Relaxed structures from a DFT study of atomic H adsorbed on a free monolayer of h-BN

They can include metastable forms and reference structures, such as a clean host or a free molecule. Learned potentials proposed many of the starting structures, and made any amorphous part.

A slab (B25HN25, net moment 1 μB), relaxed in r2SCAN+rVV10 with the first atom held:
51
Lattice="12.5026 0 0 -6.2513 10.8276 0 0 0 17" pbc="T T F"
B 0 1.444 5.028
N 1.25 0.723 5.033
N 3.751 0.723 5.046
N 8.752 0.723 5.046
N 11.252 0.723 5.033
B 2.501 1.444 5.039
B 5.001 1.444 5.05
B 7.502 1.444 5.049
B 10.002 1.444 5.039
N 0 2.888 5.025
N 2.5 2.888 5.039
N 7.502 2.888 5.05
N 10.002 2.888 5.039
B -1.25 3.61 5.033
B 1.25 3.61 5.033
B 3.751 3.61 5.046
B 8.752 3.61 5.046
N -1.25 5.054 5.036
N 1.25 5.054 5.036
N 3.751 5.054 5.048
N 8.752 5.054 5.048
B -2.501 5.776 5.044
B 0 5.776 5.04
B 2.501 5.776 5.045
N -2.501 7.219 5.048
N 0 7.219 5.048
N 2.501 7.219 5.049
N 5.001 7.219 5.049
N 7.502 7.219 5.049
B -3.751 7.941 5.048
B -1.25 7.941 5.049
B 1.25 7.941 5.049
B 3.751 7.941 5.048
B 6.251 7.941 5.047
N -3.751 9.385 5.046
N 3.751 9.385 5.046
N 6.251 9.385 5.042
B -5.001 10.106 5.04
B -2.501 10.106 5.048
B 2.5 10.106 5.048
B 5.001 10.106 5.04
N 6.251 0.723 5.051
N 5.001 2.888 5.05
B 6.251 3.61 5.051
N 6.251 5.054 5.052
B 5.001 5.776 5.05
B 7.501 5.776 5.05
N -1.25 9.385 5.051
N 1.25 9.385 5.051
B 0 10.106 5.051
H -0.014 4.282 7.67

A slab (B25HN25, net moment 1 μB), relaxed in r2SCAN+rVV10 with the first atom held:
51
Lattice="12.5026 0 0 -6.2513 10.8276 0 0 0 17" pbc="T T F"
B 0 1.444 5.028
N 1.25 0.723 5.029
N 11.252 0.724 5.012
B 10.002 1.444 5.044
B 5.001 5.774 5.049
N 2.499 7.217 5.043
N 5.001 7.218 5.03
N 7.503 7.217 5.042
B 3.751 7.94 5.029
B 6.252 7.94 5.026
N 3.751 9.384 5.022
N 6.252 9.384 5.014
B -5.001 10.105 5.028
B 2.5 10.105 5.041
B 5.001 10.106 5.012
N 3.751 0.721 5.069
N 6.251 0.721 5.078
N 8.752 0.723 5.051
B 2.501 1.443 5.059
B 5.001 1.443 5.079
B 7.501 1.443 5.076
N -0.001 2.892 5.078
N 2.501 2.886 5.082
N 5.001 2.887 5.077
N 7.501 2.886 5.097
N 10.003 2.892 5.092
B -1.25 3.597 5.118
B 1.253 3.607 5.106
B 3.751 3.608 5.073
B 6.251 3.608 5.08
B 8.749 3.607 5.119
N 1.246 5.051 5.101
N 3.75 5.052 5.059
N 6.252 5.052 5.063
N 8.756 5.051 5.108
B -2.511 5.78 5.137
B 0.011 5.78 5.134
B 2.5 5.774 5.062
B 7.502 5.774 5.066
N -2.497 7.214 5.109
N -0.003 7.215 5.109
B -3.75 7.939 5.061
B -1.25 7.943 5.125
B 1.25 7.94 5.065
N -3.75 9.383 5.051
N -1.25 9.384 5.098
N 1.25 9.383 5.06
B -2.5 10.106 5.072
B 0 10.106 5.079
N -1.25 5.049 5.578
H -1.248 5.042 6.698

A slab (B25HN25, net moment 1 μB), relaxed in r2SCAN+rVV10 with the first atom held:
51
Lattice="12.5026 0 0 -6.2513 10.8276 0 0 0 17" pbc="T T F"
B 0 1.444 5.028
N 1.25 0.722 5.026
N 3.751 0.723 5.019
N 6.251 0.722 5.027
N 8.752 0.722 5.03
N 11.252 0.722 5.029
B 2.5 1.444 5.024
B 5.001 1.444 5.024
B 7.502 1.444 5.03
B 10.002 1.444 5.03
N 0 2.888 5.029
N 2.501 2.888 5.026
N 5.001 2.888 5.027
N 7.502 2.888 5.03
N 10.002 2.888 5.031
B -1.25 3.609 5.03
B 1.25 3.61 5.028
B 3.751 3.61 5.027
B 6.252 3.61 5.029
B 8.752 3.609 5.031
N -1.25 5.053 5.03
N 1.25 5.053 5.029
N 3.751 5.053 5.029
N 6.251 5.053 5.03
N 8.752 5.053 5.031
B -2.5 5.775 5.03
B 0 5.775 5.029
B 2.501 5.775 5.029
B 5.001 5.775 5.03
B 7.502 5.775 5.03
N -2.5 7.219 5.028
N 0 7.219 5.028
N 2.501 7.219 5.029
N 5.001 7.219 5.03
N 7.502 7.219 5.029
B -3.751 7.94 5.027
B -1.25 7.94 5.026
B 1.25 7.94 5.028
B 3.751 7.94 5.03
B 6.251 7.94 5.029
N -3.751 9.384 5.021
N -1.25 9.384 5.021
N 1.25 9.384 5.028
N 3.751 9.384 5.03
N 6.251 9.384 5.028
B -5.001 10.106 5.026
B -2.5 10.106 5.024
B 0 10.106 5.026
B 2.501 10.106 5.03
B 5.001 10.106 5.029
H -2.458 10.142 7.62
